Relaxed structures from a DFT study of the reaction Si-CH3 + HCl → Si-Cl + CH4 of one molecule with one Si-CH3 bond in porous organosilicate glass (SiCOH) with two methyl groups to three Si (modelled as Si27C18O45H54)

They can include metastable forms, forms that only their symmetry keeps from distorting, and reference structures, such as a clean host or a free molecule. Many lattices were held, and may come from another functional. Learned potentials proposed many of the starting structures, and made any amorphous part.

A cell of the film with the gas or its products, at a minimum along the reaction's path (18 C, 1 Cl, 55 H, 45 O and 27 Si atoms), relaxed in r2SCAN+rVV10:
146
Lattice="13.2797 -0.2623 0.3669 -0.2554 13.3476 0.0317 0.3638 0.0324 12.6453" pbc="T T T"
Si 6.635 3.265 0.218
O 10.148 1.592 0.296
O 8.229 3.383 0.448
O 3.383 0.46 0.483
O 4.168 6.507 0.565
O 5.006 8.983 0.566
O 6.708 10.956 0.632
Si 3.69 8.045 0.665
Si 11.95 4.7 0.953
Si 7.431 12.325 1.049
O 11.636 8.394 1.118
Si 12.107 12.35 1.052
Si 9.517 2.766 1.208
H 1.381 2.527 1.329
O 10.615 3.91 1.439
O 6.579 0.045 1.518
O 5.958 2.596 1.526
H 12.52 1.343 1.678
H 2.929 3.273 1.73
H 0.569 6.012 1.716
O 12.061 10.92 1.799
Si 3.047 0.86 2.02
C 2.217 2.496 2.033
O 0.541 9.293 2.035
O 2.935 8.24 2.068
C 12.373 0.398 2.21
Si 12.257 9.383 2.232
O 8.497 12.039 2.227
Si 5.968 1.247 2.415
C 12.935 5.239 2.408
O 9.096 2.152 2.634
H 11.406 0.454 2.722
O 1.919 13.047 2.772
O 4.459 0.914 2.851
H 13.162 0.281 2.955
H 1.842 2.748 3.03
H 13.229 4.384 3.026
H 12.357 5.933 3.028
Si 1.861 9.075 2.954
O 2.521 10.521 3.303
O 11.487 9.121 3.63
O 6.842 1.446 3.761
Si 8.573 11.965 3.858
Si 8.449 1.611 4.023
Si 2.042 11.93 3.955
H 6.896 10.203 4.206
H 6.155 11.803 4.187
H 1.055 7.159 4.26
O 9.871 11.103 4.258
O 9.06 0.143 4.362
C 1.463 8.147 4.491
C 7.025 11.238 4.537
O 0.544 11.73 4.546
H 11.671 -0.013 4.837
H 8.837 8.193 4.894
Si 10.674 9.82 4.853
H 4.242 12.416 4.94
H 2.357 8.01 5.108
H 0.719 8.693 5.082
H 8.37 3.76 5.19
C 3.208 12.434 5.287
C 8.773 2.766 5.406
H 3.254 0.101 5.605
H 9.849 2.863 5.582
C 9.546 8.593 5.625
H 7.016 11.255 5.632
C 12.075 -0.097 5.846
H 12.737 0.758 6.025
H 10.117 7.755 6.035
O 11.72 10.373 5.97
Si 12.715 11.656 6.086
H 3.114 11.753 6.139
H 8.31 2.4 6.327
H 8.981 9.045 6.446
H 11.238 -0.035 6.546
O 0.183 11.854 7.17
H 1.948 1.273 7.356
H 10.176 1.83 7.942
H 11.576 2.909 7.901
H 2.98 3.84 7.986
H 2.999 0.077 8.141
C 2.057 0.625 8.233
H 6.079 0.869 8.173
H 4.429 4.738 8.449
Si 0.359 12.845 8.445
H 6.917 2.392 8.514
Cl 9.072 11.824 8.491
C 10.875 2.396 8.566
H 0.284 4.69 8.587
C 3.409 4.488 8.758
H 2.829 5.416 8.776
O 12.527 0.112 8.901
C 6.675 1.404 8.919
H 1.16 9.002 8.874
H 7.612 0.856 9.059
H 2.133 1.259 9.122
H 10.299 3.151 9.111
H 2.38 7.738 9.122
H 2.847 9.444 9.149
C 2.061 8.737 9.438
H 9.541 12.565 9.453
Si 11.724 1.246 9.72
O 0.514 11.933 9.781
H 0.514 5.854 9.908
H 6.234 5.928 9.862
C 13.261 4.683 9.975
H 12.193 4.923 9.964
H 5.005 7.178 10.132
H 11.374 7.662 10.117
H 5.325 9.757 10.162
O 4.347 2.319 10.307
H 6.369 11.188 10.257
Si 3.401 3.631 10.394
Si 5.776 1.572 10.511
O 10.554 0.469 10.586
C 5.79 6.588 10.615
H 7.046 9.588 10.551
O 12.743 1.984 10.745
C 6.161 10.211 10.704
O 1.896 3.158 10.783
Si 0.323 3.569 10.791
H 11.519 9.274 10.839
H 6.573 7.274 10.952
C 11.237 8.234 11.041
O 2.751 12.446 11.045
O 5.443 0.107 11.138
Si 1.252 11.856 11.216
H 10.172 8.223 11.294
Si 1.746 8.813 11.252
O 6.71 2.409 11.547
O 3.968 4.593 11.572
O 0.556 7.793 11.681
O 1.283 10.312 11.682
Si 5.15 5.607 12.038
O 3.096 8.416 12.049
Si 3.984 12.803 12.034
Si 10.336 0.214 12.18
O 0.491 12.71 12.35
Si 12.242 7.55 12.418
O 8.586 12.978 12.418
Si 5.772 10.411 12.491
O 13.192 3.723 12.669
O 6.385 4.769 12.678
O 11.827 6.004 12.707
O 4.522 11.438 12.707
O 11.16 12.491 12.729

A cell of the film with the gas or its products, at a minimum along the reaction's path (18 C, 1 Cl, 55 H, 45 O and 27 Si atoms), relaxed in r2SCAN+rVV10:
146
Lattice="13.2797 -0.2623 0.3669 -0.2554 13.3476 0.0317 0.3638 0.0324 12.6453" pbc="T T T"
O 6.043 4.896 0.215
O 4.127 11.559 0.256
Si 6.643 3.421 0.413
O 10.132 1.717 0.555
O 8.236 3.536 0.648
O 3.367 0.626 0.659
O 4.176 6.647 0.743
H 8.362 7.056 0.712
Si 3.673 8.176 0.844
O 4.972 9.14 0.786
O 6.682 11.12 0.803
Si 11.966 4.834 1.087
O 11.606 8.531 1.218
Si 7.399 12.493 1.21
Si 12.072 12.487 1.175
Si 9.521 2.929 1.419
H 8.404 8.694 1.435
H 1.339 2.661 1.52
O 10.634 4.065 1.614
C 8.254 7.631 1.635
O 6.564 0.209 1.71
O 5.953 2.76 1.718
H 12.525 1.468 1.84
H 0.596 6.172 1.816
H 2.882 3.421 1.912
O 12.003 11.053 1.916
H 7.251 7.476 2.037
Si 3.028 1.012 2.199
C 2.18 2.639 2.219
O 2.87 8.347 2.223
O 0.487 9.433 2.178
Si 12.207 9.516 2.344
C 12.362 0.516 2.355
H 9.005 7.288 2.35
O 8.481 12.195 2.382
C 12.969 5.395 2.522
Si 5.949 1.41 2.605
H -0.004 4.813 2.78
H 11.399 0.585 2.872
O 9.095 2.37 2.87
O 1.914 13.182 2.94
O 4.437 1.084 3.031
H 13.152 0.37 3.095
H 12.392 6.092 3.14
Si 1.804 9.202 3.1
H 1.809 2.889 3.219
O 2.48 10.642 3.437
O 11.412 9.252 3.731
O 6.824 1.612 3.95
Si 8.598 12.15 3.991
Si 2.041 12.053 4.11
Si 8.422 1.79 4.223
H 0.999 7.288 4.408
O 9.839 11.252 4.422
O 9.043 0.305 4.524
C 1.387 8.284 4.638
O 0.546 11.87 4.72
Cl 6.882 11.35 4.756
H 11.657 0.12 4.999
H 8.768 8.359 5.011
Si 10.636 9.938 4.98
H 4.268 12.48 5.04
H 0.624 8.824 5.209
H 2.271 8.166 5.274
H 8.335 3.898 5.444
C 3.244 12.526 5.417
C 8.732 2.899 5.644
H 3.326 0.198 5.742
C 9.497 8.72 5.743
H 9.804 2.992 5.837
C 12.053 0.016 6.009
H 10.058 7.859 6.119
O 11.7 10.487 6.081
H 12.717 0.866 6.203
Si 12.696 11.768 6.237
H 3.156 11.846 6.271
H 8.253 2.514 6.549
H 8.95 9.163 6.58
H 11.215 0.081 6.709
O 0.122 11.949 7.339
H 1.826 1.401 7.464
H 11.694 2.957 7.983
H 10.202 2.013 8.081
H 2.922 0.241 8.24
H 3.007 3.999 8.154
C 1.97 0.769 8.348
H 6.198 0.937 8.397
H 4.458 4.888 8.625
Si 0.306 12.951 8.608
H 7.015 2.476 8.726
C 10.955 2.542 8.674
H 0.338 4.827 8.736
C 3.438 4.638 8.932
H 2.861 5.567 8.96
H 1.183 9.132 9.03
O 12.452 0.168 9.111
C 6.759 1.499 9.149
H 2.052 1.416 9.227
H 10.452 3.372 9.181
H 2.408 7.874 9.284
H 2.867 9.583 9.31
H 7.695 0.967 9.355
C 2.084 8.872 9.596
Si 11.707 1.379 9.884
O 0.538 12.033 9.928
H 6.252 6.072 10.043
C 13.311 4.816 10.123
H 12.246 5.068 10.107
H 0.572 5.979 10.067
H 11.445 7.757 10.209
H 5.015 7.316 10.303
H 5.289 9.866 10.368
H 6.313 11.312 10.449
O 4.385 2.458 10.451
Si 3.432 3.766 10.56
Si 5.805 1.708 10.704
O 10.502 0.743 10.779
C 5.8 6.732 10.792
H 7.01 9.718 10.763
O 12.789 2.105 10.861
Si 0.35 3.69 10.932
H 11.523 9.374 10.927
C 6.119 10.336 10.905
O 1.929 3.288 10.951
H 6.578 7.422 11.133
C 11.264 8.328 11.124
O 2.748 12.606 11.215
O 5.448 0.251 11.34
H 10.194 8.285 11.348
Si 1.761 8.947 11.408
Si 1.258 11.988 11.371
O 6.715 2.559 11.748
O 3.997 4.719 11.748
O 0.566 7.931 11.83
O 1.312 10.447 11.849
Si 5.165 5.75 12.216
O 3.11 8.537 12.203
Si 3.97 12.959 12.219
Si 10.305 0.394 12.341
Si 12.244 7.672 12.533
O 0.468 12.836 12.489
O 8.554 13.15 12.589
Si 5.736 10.558 12.693
O 13.188 3.838 12.806
O 11.836 6.127 12.828
O 11.132 12.649 12.849

A cell of the film after the reaction, with the volatile product taken out (17 C, 1 Cl, 51 H, 45 O and 27 Si atoms), relaxed in r2SCAN+rVV10:
141
Lattice="13.2797 -0.2623 0.3669 -0.2554 13.3476 0.0317 0.3638 0.0324 12.6453" pbc="T T T"
O 6.047 4.898 0.181
O 4.113 11.551 0.268
Si 6.643 3.423 0.399
O 10.123 1.705 0.548
O 8.235 3.536 0.644
O 3.351 0.62 0.67
O 4.166 6.64 0.716
Si 3.676 8.174 0.815
O 4.984 9.128 0.751
O 6.671 11.122 0.815
Si 11.976 4.824 1.082
Si 7.391 12.496 1.212
Si 12.065 12.478 1.178
O 11.614 8.499 1.26
Si 9.521 2.924 1.41
H 1.329 2.661 1.525
O 10.641 4.054 1.597
O 6.556 0.22 1.699
O 5.947 2.773 1.708
H 12.507 1.456 1.843
H 0.606 6.15 1.819
H 2.865 3.426 1.933
O 12.004 11.038 1.909
Si 3.02 1.015 2.21
C 2.164 2.638 2.23
O 2.882 8.354 2.198
O 0.501 9.438 2.187
C 12.35 0.504 2.36
Si 12.218 9.511 2.363
O 8.47 12.209 2.391
C 12.973 5.382 2.521
Si 5.945 1.421 2.595
H -0.01 4.799 2.782
H 11.389 0.57 2.881
O 9.099 2.378 2.866
O 4.435 1.098 3.03
O 1.913 13.185 2.96
H 13.144 0.363 3.096
H 12.398 6.084 3.134
Si 1.827 9.203 3.093
H 1.785 2.879 3.228
O 2.503 10.643 3.432
O 11.435 9.268 3.759
O 6.826 1.619 3.937
Si 8.607 12.166 3.997
Si 2.057 12.045 4.118
Si 8.422 1.801 4.219
H 1.033 7.284 4.399
O 9.856 11.273 4.417
O 9.052 0.322 4.528
C 1.43 8.276 4.631
O 0.565 11.84 4.73
Cl 6.899 11.367 4.783
H 11.71 0.136 4.988
H 8.764 8.396 5.025
Si 10.645 9.961 4.995
H 4.282 12.51 5.031
H 0.678 8.816 5.218
H 2.323 8.149 5.251
C 3.262 12.52 5.422
H 8.292 3.9 5.455
C 8.717 2.91 5.643
H 3.321 0.179 5.771
H 9.789 3.028 5.828
C 9.494 8.754 5.756
C 12.099 0.034 6
H 10.048 7.89 6.137
O 11.698 10.508 6.107
H 12.776 0.875 6.192
Si 12.717 11.773 6.245
H 3.205 11.819 6.262
H 8.257 2.506 6.549
H 8.949 9.204 6.591
H 11.26 0.114 6.696
O 0.143 11.955 7.345
H 1.856 1.401 7.478
H 11.669 2.987 8.004
H 10.203 2 8.068
H 3.006 3.979 8.145
H 2.935 0.227 8.257
C 1.989 0.766 8.362
H 6.204 0.857 8.423
H 4.457 4.869 8.612
Si 0.315 12.96 8.613
H 7.021 2.405 8.709
C 10.934 2.539 8.679
H 0.341 4.822 8.733
C 3.437 4.619 8.921
H 2.859 5.547 8.95
H 1.138 9.168 9.03
O 12.459 0.179 9.097
H 2.075 1.411 9.241
C 6.766 1.44 9.159
H 10.402 3.345 9.194
H 2.341 7.883 9.255
H 2.835 9.582 9.283
H 7.701 0.914 9.38
C 2.043 8.885 9.58
Si 11.701 1.376 9.88
O 0.528 12.044 9.937
H 6.203 6.091 9.996
C 13.312 4.806 10.12
H 12.245 5.051 10.104
H 0.566 5.972 10.067
H 11.426 7.79 10.243
H 4.934 7.295 10.286
O 4.393 2.442 10.437
H 5.277 9.933 10.351
Si 3.433 3.745 10.548
H 6.329 11.358 10.458
Si 5.809 1.688 10.707
H 6.995 9.744 10.74
O 10.503 0.723 10.775
C 5.747 6.733 10.756
O 12.779 2.101 10.861
O 1.929 3.266 10.935
Si 0.354 3.679 10.927
C 6.116 10.377 10.895
H 11.547 9.4 10.973
H 6.507 7.447 11.083
C 11.268 8.358 11.165
O 2.743 12.609 11.222
O 5.445 0.244 11.364
H 10.2 8.338 11.401
Si 1.754 8.954 11.399
Si 1.252 11.992 11.377
O 6.72 2.55 11.74
O 3.993 4.693 11.741
O 0.572 7.933 11.842
O 1.306 10.45 11.85
Si 5.154 5.74 12.191
O 3.114 8.545 12.175
Si 3.96 12.954 12.233
Si 10.3 0.38 12.337
O 0.464 12.839 12.497
Si 12.253 7.669 12.555
O 8.55 13.138 12.586
Si 5.732 10.565 12.687
O 13.203 3.83 12.803
O 11.849 6.118 12.823
O 11.126 12.635 12.851

A cell of the film after the reaction, with the volatile product taken out (17 C, 1 Cl, 51 H, 45 O and 27 Si atoms), relaxed in r2SCAN+rVV10:
141
Lattice="13.2797 -0.2623 0.3669 -0.2554 13.3476 0.0317 0.3638 0.0324 12.6453" pbc="T T T"
O 6.044 4.886 0.198
O 4.125 11.539 0.266
Si 6.643 3.412 0.41
O 10.117 1.689 0.56
O 8.237 3.527 0.645
O 3.368 0.607 0.675
O 4.165 6.628 0.723
Si 3.673 8.161 0.826
O 4.98 9.116 0.774
O 6.675 11.105 0.839
Si 11.977 4.815 1.083
Si 7.391 12.486 1.221
Si 12.068 12.468 1.18
O 11.615 8.496 1.256
Si 9.52 2.915 1.416
H 1.341 2.651 1.514
O 10.643 4.042 1.597
O 6.554 0.211 1.701
O 5.955 2.763 1.723
H 12.511 1.448 1.838
H 0.609 6.138 1.819
H 2.878 3.416 1.919
O 12.011 11.031 1.917
Si 3.028 1.006 2.211
C 2.175 2.631 2.221
O 2.872 8.333 2.205
O 0.494 9.42 2.202
C 12.355 0.498 2.358
Si 12.214 9.501 2.367
O 8.474 12.215 2.401
C 12.976 5.371 2.522
Si 5.948 1.409 2.605
H -0.006 4.787 2.782
H 11.395 0.565 2.881
O 9.096 2.377 2.875
O 4.438 1.088 3.04
O 1.917 13.18 2.963
H 13.151 0.358 3.092
H 12.403 6.073 3.137
Si 1.826 9.193 3.1
H 1.796 2.879 3.217
O 2.508 10.635 3.419
O 11.42 9.256 3.758
O 6.83 1.6 3.948
Si 8.612 12.169 4.008
Si 2.062 12.033 4.115
Si 8.424 1.798 4.228
H 1.053 7.279 4.428
O 9.861 11.273 4.423
O 9.062 0.323 4.541
C 1.439 8.279 4.649
O 0.573 11.823 4.73
Cl 6.905 11.367 4.792
H 11.713 0.122 4.988
H 8.752 8.399 5.042
Si 10.642 9.955 4.998
H 4.288 12.499 5.032
H 0.682 8.817 5.231
H 2.334 8.168 5.271
C 3.267 12.502 5.422
H 8.286 3.903 5.453
C 8.712 2.914 5.648
H 3.321 0.157 5.779
H 9.783 3.036 5.836
C 9.486 8.759 5.769
C 12.11 0.022 5.998
O 11.704 10.496 6.104
H 12.789 0.863 6.182
H 10.034 7.894 6.157
Si 12.724 11.759 6.244
H 3.211 11.794 6.256
H 8.25 2.514 6.555
H 8.945 9.22 6.6
H 11.275 0.108 6.699
O 0.146 11.942 7.347
H 1.838 1.395 7.477
H 11.681 2.955 8
H 10.207 1.982 8.07
H 3.008 3.971 8.143
H 2.93 0.233 8.254
C 1.979 0.763 8.361
H 6.209 0.894 8.411
H 4.465 4.851 8.611
Si 0.316 12.946 8.616
H 7.008 2.446 8.725
C 10.941 2.519 8.678
H 0.337 4.808 8.73
C 3.444 4.609 8.919
H 2.873 5.542 8.947
H 1.149 9.165 9.035
O 12.456 0.156 9.111
H 2.062 1.41 9.239
C 6.765 1.469 9.157
H 10.417 3.334 9.187
H 2.356 7.883 9.255
H 2.843 9.584 9.295
H 7.707 0.951 9.366
C 2.053 8.882 9.585
Si 11.702 1.36 9.887
O 0.541 12.027 9.937
H 6.242 6.059 10.023
C 13.31 4.797 10.117
H 12.244 5.045 10.102
H 0.568 5.962 10.06
H 11.419 7.778 10.241
H 4.989 7.287 10.282
O 4.389 2.432 10.445
H 5.306 9.886 10.372
Si 3.434 3.739 10.548
H 6.345 11.321 10.472
Si 5.808 1.684 10.71
O 10.501 0.716 10.784
C 5.783 6.714 10.771
H 7.023 9.716 10.774
O 12.78 2.091 10.863
O 1.929 3.262 10.934
Si 0.353 3.671 10.926
C 6.138 10.342 10.918
H 11.534 9.388 10.973
H 6.551 7.416 11.107
C 11.26 8.344 11.164
O 2.749 12.598 11.228
O 5.451 0.232 11.355
H 10.192 8.318 11.403
Si 1.758 8.944 11.403
Si 1.259 11.981 11.381
O 3.996 4.691 11.737
O 6.715 2.539 11.752
O 0.57 7.926 11.839
O 1.312 10.44 11.859
Si 5.158 5.73 12.2
O 3.116 8.532 12.182
Si 3.971 12.943 12.233
Si 10.298 0.366 12.344
O 0.464 12.828 12.495
Si 12.251 7.662 12.554
O 8.548 13.12 12.589
Si 5.741 10.547 12.704
O 13.205 3.823 12.803
O 11.849 6.111 12.827
O 11.126 12.622 12.855

A cell of the film after the gas was taken out (18 C, 54 H, 45 O and 27 Si atoms), relaxed in r2SCAN+rVV10:
144
Lattice="13.2797 -0.2623 0.3669 -0.2554 13.3476 0.0317 0.3638 0.0324 12.6453" pbc="T T T"
Si 6.663 3.277 0.268
O 10.145 1.556 0.402
O 3.371 0.459 0.514
O 8.254 3.381 0.516
O 4.192 6.497 0.6
O 5.027 8.981 0.619
Si 3.713 8.036 0.697
O 6.707 10.976 0.686
Si 11.993 4.661 0.96
Si 12.087 12.328 1.015
O 11.664 8.337 1.139
Si 7.435 12.356 1.062
Si 9.54 2.762 1.28
H 1.36 2.511 1.377
O 6.585 0.078 1.536
O 10.656 3.896 1.475
O 5.959 2.628 1.573
H 12.524 1.306 1.695
H 0.631 5.976 1.694
O 12.021 10.887 1.742
H 2.907 3.268 1.763
O 0.552 9.326 2.041
Si 3.045 0.857 2.053
C 2.204 2.487 2.073
O 2.931 8.231 2.084
C 12.368 0.349 2.203
Si 12.26 9.373 2.223
O 8.517 12.089 2.231
Si 5.969 1.267 2.445
C 12.994 5.215 2.399
H 11.404 0.404 2.721
O 9.116 2.2 2.728
H 0.005 4.634 2.665
O 1.928 13.035 2.805
H 13.16 0.203 2.941
O 4.461 0.922 2.875
H 12.424 5.925 3.008
Si 1.861 9.074 2.967
H 1.837 2.738 3.074
O 2.54 10.508 3.334
O 11.495 9.131 3.628
O 6.84 1.451 3.794
Si 8.569 11.978 3.859
Si 2.051 11.915 3.983
Si 8.442 1.619 4.083
H 6.141 11.788 4.128
H 1.03 7.15 4.244
H 6.904 10.197 4.16
O 9.858 11.102 4.259
O 9.049 0.143 4.405
C 1.437 8.136 4.49
C 7.011 11.234 4.497
O 0.549 11.702 4.561
H 11.692 0.001 4.849
Si 10.668 9.821 4.844
H 8.848 8.176 4.862
H 4.24 12.437 4.973
H 2.322 7.99 5.118
H 0.687 8.678 5.076
H 8.302 3.734 5.297
C 3.205 12.432 5.32
C 8.731 2.748 5.496
H 3.23 0.093 5.641
C 9.549 8.576 5.601
H 6.974 11.246 5.591
H 9.803 2.873 5.677
C 12.104 -0.093 5.854
H 12.785 0.748 6.026
H 10.127 7.739 6.003
O 11.697 10.382 5.974
Si 12.718 11.645 6.094
H 3.125 11.746 6.17
H 8.275 2.352 6.408
H 8.972 9.011 6.423
H 11.278 -0.005 6.564
O 0.172 11.835 7.183
H 1.859 1.294 7.364
H 10.249 1.883 7.909
H 11.73 2.849 7.856
H 3.028 3.846 8.019
H 2.954 0.129 8.136
C 1.997 0.649 8.239
H 6.214 0.751 8.275
C 10.984 2.411 8.526
H 4.476 4.739 8.49
Si 0.336 12.822 8.465
H 7.034 2.294 8.576
H 0.363 4.688 8.613
C 3.457 4.486 8.798
H 2.876 5.412 8.828
H 1.197 8.968 8.896
O 12.475 0.029 8.958
C 6.78 1.324 9.015
H 10.46 3.224 9.038
H 2.064 1.283 9.129
H 2.407 7.697 9.148
H 7.717 0.795 9.225
H 2.888 9.399 9.162
C 2.098 8.7 9.458
Si 11.728 1.239 9.733
O 0.559 11.889 9.777
H 6.217 5.962 9.869
C 13.335 4.669 10.001
H 12.269 4.918 9.985
H 0.592 5.831 9.953
H 11.473 7.638 10.118
H 4.958 7.172 10.179
H 5.337 9.786 10.207
O 4.41 2.303 10.307
H 6.39 11.209 10.33
Si 3.454 3.608 10.423
O 10.518 0.601 10.62
Si 5.827 1.551 10.568
C 5.77 6.6 10.639
H 7.053 9.593 10.61
O 12.81 1.955 10.717
O 1.952 3.129 10.813
Si 0.374 3.533 10.799
C 6.173 10.226 10.76
H 11.59 9.245 10.855
H 6.537 7.307 10.968
C 11.311 8.202 11.041
O 2.773 12.437 11.068
O 5.466 0.096 11.207
Si 1.276 11.833 11.221
H 10.242 8.179 11.273
Si 1.787 8.792 11.271
O 6.736 2.407 11.607
O 4.019 4.555 11.616
O 0.61 7.765 11.717
O 1.319 10.29 11.693
Si 5.179 5.6 12.07
O 3.145 8.408 12.063
Si 3.988 12.796 12.078
Si 10.323 0.238 12.179
O 0.492 12.685 12.339
Si 12.291 7.508 12.432
O 8.573 12.99 12.417
Si 5.776 10.417 12.549
O 13.216 3.668 12.678
O 6.438 4.789 12.698
O 11.875 5.961 12.702
O 11.157 12.494 12.676
O 4.516 11.431 12.761

A cell of the film with the gas or its products, at a minimum along the reaction's path (18 C, 1 Cl, 55 H, 45 O and 27 Si atoms), relaxed in r2SCAN+rVV10:
146
Lattice="13.1147 -0.3886 -0.0922 -0.3884 13.3201 0.3641 -0.1153 0.3827 12.5071" pbc="T T T"
O 3.156 1.042 0.166
C 10.529 10.516 0.223
H 11.448 9.933 0.342
Si 10.868 12.318 0.422
Si 8.406 -0.094 0.532
O 0.886 5.162 0.473
H 11.507 2.949 0.741
Si 2.064 11.118 0.702
Si 2.306 5.732 1.023
H 9.805 10.168 0.968
O 8.114 1.369 1.182
O 1.684 9.667 1.274
H 3.51 3.652 1.495
Si 3.08 0.422 1.648
H 6.692 3.982 1.81
O 1.961 7.085 1.838
O 2.479 12.132 1.901
O 11.55 12.615 1.876
H 8.414 4.373 1.961
C 3.157 4.5 2.092
O 7.974 12.098 2.077
H 6.732 9.32 2.216
O 4.465 0.731 2.402
C 7.58 3.848 2.437
Si 1.999 8.576 2.438
H 4.415 8.846 2.434
O 1.877 1.115 2.481
Si 7.958 2.062 2.64
H 4.025 4.939 2.596
H 2.477 4.106 2.854
C 3.638 8.918 3.202
H 8.19 9.25 3.215
C 7.162 9.629 3.173
O 12.57 10.587 3.196
Si 7.189 11.457 3.349
Si 11.804 12.009 3.343
H 7.384 4.322 3.404
O 5.691 12.1 3.422
Si 5.563 0.259 3.484
O 6.769 1.327 3.48
O 9.332 1.817 3.48
O 0.772 8.681 3.502
H 3.691 9.925 3.632
Si 1.232 1.086 3.964
H 3.874 8.189 3.984
H 6.591 9.157 3.977
O 10.419 11.774 4.127
H 10.82 6.173 4.223
O 12.682 13.028 4.237
Si 0.08 9.891 4.314
O 0.73 2.556 4.418
H 2.349 6.118 4.519
O 7.912 11.883 4.744
O 4.94 0.236 4.968
O 2.32 0.566 5.027
Si 9.84 1.814 5.024
O 11.311 2.47 5.041
H 9.532 6.975 5.146
O 12.008 8.9 5.137
C 10.499 6.469 5.227
O 1.209 10.635 5.202
Si 9.405 12.05 5.361
Si 12.84 2.63 5.54
H 2.925 4.798 5.541
O 9.962 0.263 5.56
C 2.495 5.806 5.558
H 8.561 3.766 5.78
H 10.363 5.554 5.814
Si 3.611 0.109 5.89
O -0.05 4.603 5.876
H 3.22 6.476 6.027
Si 11.756 7.552 6.017
H 7.69 2.258 6.11
C 8.678 2.731 6.118
O 0.079 7.19 6.253
H 3.435 8.838 6.303
Si 0.886 5.793 6.446
H 9.547 9.86 6.43
Si 1.904 10.702 6.666
O 3.03 11.867 6.655
C 9.683 10.895 6.756
H -0.046 0.981 7.023
C 2.738 9.119 7.098
H 10.702 10.98 7.148
C 0.053 2.062 7.172
H 3.8 2.2 7.172
H 9.034 2.753 7.152
H 2.011 8.314 7.223
C 3.813 1.129 7.403
H 9.955 0.27 7.497
H 1.066 2.256 7.542
O 11.255 8.037 7.483
H 8.984 11.09 7.575
O 0.715 11.08 7.719
H 4.772 0.905 7.882
H 12.471 1.962 7.875
O 1.132 5.585 8.044
H 3.302 9.209 8.028
H 3.016 0.927 8.127
Cl 9.933 0.356 8.793
H 4.736 10.677 8.804
H 4.82 7.312 8.982
Si 11.635 7.99 9.062
O 12.447 6.609 9.328
Si 0.478 10.864 9.304
H 4.547 5.659 9.547
Si 0.702 6.153 9.498
O 12.586 9.246 9.453
H 2.804 3.527 9.558
H 9.51 8.919 9.829
C 4.728 11.049 9.832
H 4.708 12.143 9.787
C 4.693 6.692 9.876
H 9.485 7.147 9.87
O -0.168 12.208 9.932
H 4.153 2.476 10.042
O 1.906 10.573 9.991
O 1.873 7.119 10.055
C 10.102 8.029 10.069
H 5.669 10.755 10.307
C 3.332 3.096 10.415
O 0.461 4.877 10.448
H 5.623 6.737 10.451
O 1.458 0.956 10.605
Si 3.299 10.432 10.809
Si 3.269 7.297 10.875
H 7.085 0.719 10.956
H 3.764 3.916 10.999
H 10.332 8.053 11.138
O 3.481 8.871 11.216
Si 0.048 13.062 11.288
Si 2.191 2.128 11.475
H 11.147 2.913 11.55
H 6.894 12.308 11.598
H 10.005 10.696 11.735
O 11.761 13.233 11.762
Si 0.189 4.397 11.985
H 10.929 4.592 12.087
C 6.669 13.26 12.088
O 1.061 3.042 12.187
C 11.531 3.688 12.222
O 3.185 11.331 12.169
O 3.169 6.47 12.27
O 9.793 0.272 12.421
O 0.662 12.093 12.436
H 5.651 13.205 12.488
